Relaxed structures: La5Ag2Zn

One point defect at a time was put into La5Ag2Zn: Ag vacancy; La-on-Ag antisite. The perfect cell has 32 atoms. Its lattice was held, and the atoms relaxed.

La5Ag2Zn (I4/mcm), relaxed in r2SCAN:
{"group": "I4/mcm", "cell": {"a": 8.652, "c": 12.482}, "sites": [["Ag", "8h", 0.1279, 0.3721, 0], ["La", "4c", 0, 0, 0], ["La", "16l", 0.1618, 0.3382, 0.3432], ["Zn", "4a", 0, 0, 0.25]]}

La5Ag2Zn (I4/mcm), relaxed in PBEsol:
{"group": "I4/mcm", "cell": {"a": 8.508, "c": 12.145}, "sites": [["Ag", "8h", 0.1269, 0.3731, 0], ["La", "4c", 0, 0, 0], ["La", "16l", 0.1621, 0.3379, 0.3409], ["Zn", "4a", 0, 0, 0.25]]}

La5Ag2Zn (I4/mcm), relaxed in r2SCAN+SOC:
{"group": "I4/mcm", "cell": {"a": 8.646, "c": 12.512}, "sites": [["Ag", "8h", 0.1278, 0.3722, 0], ["La", "4c", 0, 0, 0], ["La", "16l", 0.1618, 0.3382, 0.3437], ["Zn", "4a", 0, 0, 0.25]]}

A neutral Ag vacancy in La5Ag2Zn (I4/mcm), 32-atom cell, relaxed in r2SCAN:
{"group": "Amm2", "cell": {"a": 12.482, "b": 12.236, "c": 12.236}, "sites": [["Ag", "2a", 0, 0, 0.1255], ["Ag", "2a", 0, 0, 0.8746], ["Ag", "2b", 0.5, 0, 0.3695], ["Ag", "4d", 0, 0.1281, 0.4964], ["Ag", "4e", 0.5, 0.1278, 0.9929], ["La", "4c", 0.1505, 0, 0.6624], ["La", "4c", 0.1605, 0, 0.3382], ["La", "4c", 0.3445, 0, 0.1542], ["La", "4c", 0.3459, 0, 0.8259], ["La", "4d", 0, 0.2443, 0.2471], ["La", "4e", 0.5, 0.2357, 0.2582], ["La", "8f", 0.1578, 0.1632, 0.9966], ["La", "8f", 0.3518, 0.1549, 0.516], ["Zn", "8f", 0.2507, 0.2467, 0.2508]]}

A neutral Ag vacancy in La5Ag2Zn (I4/mcm), 32-atom cell, relaxed in PBEsol:
{"group": "Amm2", "cell": {"a": 12.145, "b": 12.032, "c": 12.032}, "sites": [["Ag", "2a", 0, 0, 0.1255], ["Ag", "2a", 0, 0, 0.8771], ["Ag", "2b", 0.5, 0, 0.3691], ["Ag", "4d", 0, 0.1269, 0.496], ["Ag", "4e", 0.5, 0.1264, 0.9937], ["La", "4c", 0.1521, 0, 0.663], ["La", "4c", 0.1616, 0, 0.3372], ["La", "4c", 0.3424, 0, 0.156], ["La", "4c", 0.3449, 0, 0.8257], ["La", "4d", 0, 0.248, 0.2479], ["La", "4e", 0.5, 0.2394, 0.2556], ["La", "8f", 0.1601, 0.164, 0.9987], ["La", "8f", 0.3498, 0.156, 0.5125], ["Zn", "8f", 0.2509, 0.2479, 0.2517]]}

A neutral Ag vacancy in La5Ag2Zn (I4/mcm), 32-atom cell, relaxed in r2SCAN+SOC:
{"group": "Amm2", "cell": {"a": 12.512, "b": 12.228, "c": 12.228}, "sites": [["Ag", "2a", 0, 0, 0.1253], ["Ag", "2a", 0, 0, 0.8745], ["Ag", "2b", 0.5, 0, 0.3698], ["Ag", "4d", 0, 0.128, 0.4965], ["Ag", "4e", 0.5, 0.1276, 0.993], ["La", "4c", 0.1502, 0, 0.6625], ["La", "4c", 0.1604, 0, 0.3384], ["La", "4c", 0.3446, 0, 0.1543], ["La", "4c", 0.3463, 0, 0.8259], ["La", "4d", 0, 0.2439, 0.2469], ["La", "4e", 0.5, 0.2354, 0.2584], ["La", "8f", 0.1574, 0.1631, 0.9962], ["La", "8f", 0.3522, 0.155, 0.5161], ["Zn", "8f", 0.2507, 0.2466, 0.2507]]}

A neutral La-on-Ag antisite in La5Ag2Zn (I4/mcm), 32-atom cell, relaxed in r2SCAN:
{"group": "Amm2", "cell": {"a": 12.482, "b": 12.236, "c": 12.236}, "sites": [["Ag", "2a", 0, 0, 0.1283], ["Ag", "2a", 0, 0, 0.8718], ["Ag", "2b", 0.5, 0, 0.3806], ["Ag", "4d", 0, 0.1275, 0.4924], ["Ag", "4e", 0.5, 0.1237, 0.985], ["La", "2b", 0.5, 0, 0.6714], ["La", "4c", 0.1505, 0, 0.6559], ["La", "4c", 0.16, 0, 0.333], ["La", "4c", 0.3206, 0, 0.8409], ["La", "4c", 0.3449, 0, 0.1574], ["La", "4d", 0, 0.2499, 0.7521], ["La", "4e", 0.5, 0.2304, 0.2508], ["La", "8f", 0.1538, 0.1628, 0.0018], ["La", "8f", 0.3416, 0.1638, 0.5029], ["Zn", "8f", 0.2492, 0.2471, 0.7486]]}

A neutral La-on-Ag antisite in La5Ag2Zn (I4/mcm), 32-atom cell, relaxed in PBEsol:
{"group": "Amm2", "cell": {"a": 12.145, "b": 12.032, "c": 12.032}, "sites": [["Ag", "2a", 0, 0, 0.1269], ["Ag", "2a", 0, 0, 0.874], ["Ag", "2b", 0.5, 0, 0.3802], ["Ag", "4d", 0, 0.126, 0.492], ["Ag", "4e", 0.5, 0.1241, 0.9845], ["La", "2b", 0.5, 0, 0.6706], ["La", "4c", 0.1515, 0, 0.6572], ["La", "4c", 0.1618, 0, 0.3321], ["La", "4c", 0.3181, 0, 0.8419], ["La", "4c", 0.3445, 0, 0.1578], ["La", "4d", 0, 0.2491, 0.752], ["La", "4e", 0.5, 0.2318, 0.2499], ["La", "8f", 0.1557, 0.1637, 0.0026], ["La", "8f", 0.34, 0.1624, 0.5021], ["Zn", "8f", 0.2498, 0.2467, 0.7487]]}

A neutral La-on-Ag antisite in La5Ag2Zn (I4/mcm), 32-atom cell, relaxed in r2SCAN+SOC:
{"group": "Amm2", "cell": {"a": 12.512, "b": 12.228, "c": 12.228}, "sites": [["Ag", "2a", 0, 0, 0.1284], ["Ag", "2a", 0, 0, 0.8718], ["Ag", "2b", 0.5, 0, 0.3806], ["Ag", "4d", 0, 0.1272, 0.4927], ["Ag", "4e", 0.5, 0.1235, 0.9849], ["La", "2b", 0.5, 0, 0.671], ["La", "4c", 0.1505, 0, 0.656], ["La", "4c", 0.1595, 0, 0.3333], ["La", "4c", 0.321, 0, 0.8413], ["La", "4c", 0.3452, 0, 0.1573], ["La", "4d", 0, 0.2494, 0.7519], ["La", "4e", 0.5, 0.2305, 0.2509], ["La", "8f", 0.1532, 0.1628, 0.0018], ["La", "8f", 0.342, 0.1641, 0.5027], ["Zn", "8f", 0.2493, 0.2472, 0.7485]]}
